Relaxed crystal structures

Mg3In (I4/mmm), relaxed in r2SCAN:
{"group": "I4/mmm", "cell": {"a": 4.471, "c": 8.958}, "sites": [["In", "2a", 0, 0, 0], ["Mg", "2b", 0, 0, 0.5], ["Mg", "4d", 0, 0.5, 0.25]]}

Mg3In (I4/mmm), relaxed in PBEsol:
{"group": "I4/mmm", "cell": {"a": 4.461, "c": 8.933}, "sites": [["In", "2a", 0, 0, 0], ["Mg", "2b", 0, 0, 0.5], ["Mg", "4d", 0, 0.5, 0.25]]}

Mg3Cd (I4/mmm), relaxed in r2SCAN:
{"group": "I4/mmm", "cell": {"a": 4.444, "c": 8.785}, "sites": [["Cd", "2a", 0, 0, 0], ["Mg", "2b", 0, 0, 0.5], ["Mg", "4d", 0, 0.5, 0.25]]}

Mg2CdIn (I4/mmm), relaxed in r2SCAN:
{"group": "I4/mmm", "cell": {"a": 4.493, "c": 8.674}, "sites": [["In", "2a", 0, 0, 0], ["Cd", "2b", 0, 0, 0.5], ["Mg", "4d", 0, 0.5, 0.25]]}

Mg3Zn (I4/mmm), relaxed in r2SCAN:
{"group": "I4/mmm", "cell": {"a": 4.285, "c": 8.678}, "sites": [["Zn", "2a", 0, 0, 0], ["Mg", "2b", 0, 0, 0.5], ["Mg", "4d", 0, 0.5, 0.25]]}

Mg3Hg (I4/mmm), relaxed in r2SCAN:
{"group": "I4/mmm", "cell": {"a": 4.353, "c": 8.875}, "sites": [["Hg", "2a", 0, 0, 0], ["Mg", "2b", 0, 0, 0.5], ["Mg", "4d", 0, 0.5, 0.25]]}

MgHgCd2 (I4/mmm), relaxed in r2SCAN:
{"group": "I4/mmm", "cell": {"a": 4.312, "c": 9.244}, "sites": [["Mg", "2a", 0, 0, 0], ["Hg", "2b", 0, 0, 0.5], ["Cd", "4d", 0, 0.5, 0.25]]}

MgHgIn2 (I4/mmm), relaxed in r2SCAN:
{"group": "I4/mmm", "cell": {"a": 4.369, "c": 9.842}, "sites": [["Mg", "2a", 0, 0, 0], ["Hg", "2b", 0, 0, 0.5], ["In", "4d", 0, 0.5, 0.25]]}

Mg3Tl (I4/mmm), relaxed in r2SCAN:
{"group": "I4/mmm", "cell": {"a": 4.472, "c": 9.098}, "sites": [["Tl", "2a", 0, 0, 0], ["Mg", "2b", 0, 0, 0.5], ["Mg", "4d", 0, 0.5, 0.25]]}

LiMg2Cd (Fm-3m), relaxed in r2SCAN:
{"group": "Fm-3m", "cell": {"a": 6.821}, "sites": [["Li", "4a", 0, 0, 0], ["Mg", "8c", 0.25, 0.25, 0.25], ["Cd", "4b", 0.5, 0.5, 0.5]]}

LiMg2Al (Fm-3m), relaxed in r2SCAN:
{"group": "Fm-3m", "cell": {"a": 6.742}, "sites": [["Li", "4a", 0, 0, 0], ["Mg", "8c", 0.25, 0.25, 0.25], ["Al", "4b", 0.5, 0.5, 0.5]]}

LiCd3 (I4/mmm), relaxed in PBEsol:
{"group": "I4/mmm", "cell": {"a": 4.709, "c": 6.851}, "sites": [["Li", "2a", 0, 0, 0], ["Cd", "2b", 0, 0, 0.5], ["Cd", "4d", 0, 0.5, 0.25]]}

Mg2AgAl (I4/mmm), relaxed in r2SCAN:
{"group": "I4/mmm", "cell": {"a": 4.265, "c": 8.149}, "sites": [["Ag", "2a", 0, 0, 0], ["Al", "2b", 0, 0, 0.5], ["Mg", "4d", 0, 0.5, 0.25]]}

Mg2HgIn (I4/mmm), relaxed in r2SCAN:
{"group": "I4/mmm", "cell": {"a": 4.589, "c": 8.208}, "sites": [["In", "2a", 0, 0, 0], ["Hg", "2b", 0, 0, 0.5], ["Mg", "4d", 0, 0.5, 0.25]]}

LiIn3 (I4/mmm), relaxed in r2SCAN:
{"group": "I4/mmm", "cell": {"a": 4.475, "c": 9.183}, "sites": [["Li", "2a", 0, 0, 0], ["In", "2b", 0, 0, 0.5], ["In", "4d", 0, 0.5, 0.25]]}

MgIn3 (I4/mmm), relaxed in r2SCAN:
{"group": "I4/mmm", "cell": {"a": 4.554, "c": 9.389}, "sites": [["Mg", "2a", 0, 0, 0], ["In", "2b", 0, 0, 0.5], ["In", "4d", 0, 0.5, 0.25]]}

Mg3Sn (I4/mmm), relaxed in r2SCAN:
{"group": "I4/mmm", "cell": {"a": 4.453, "c": 9.034}, "sites": [["Sn", "2a", 0, 0, 0], ["Mg", "2b", 0, 0, 0.5], ["Mg", "4d", 0, 0.5, 0.25]]}
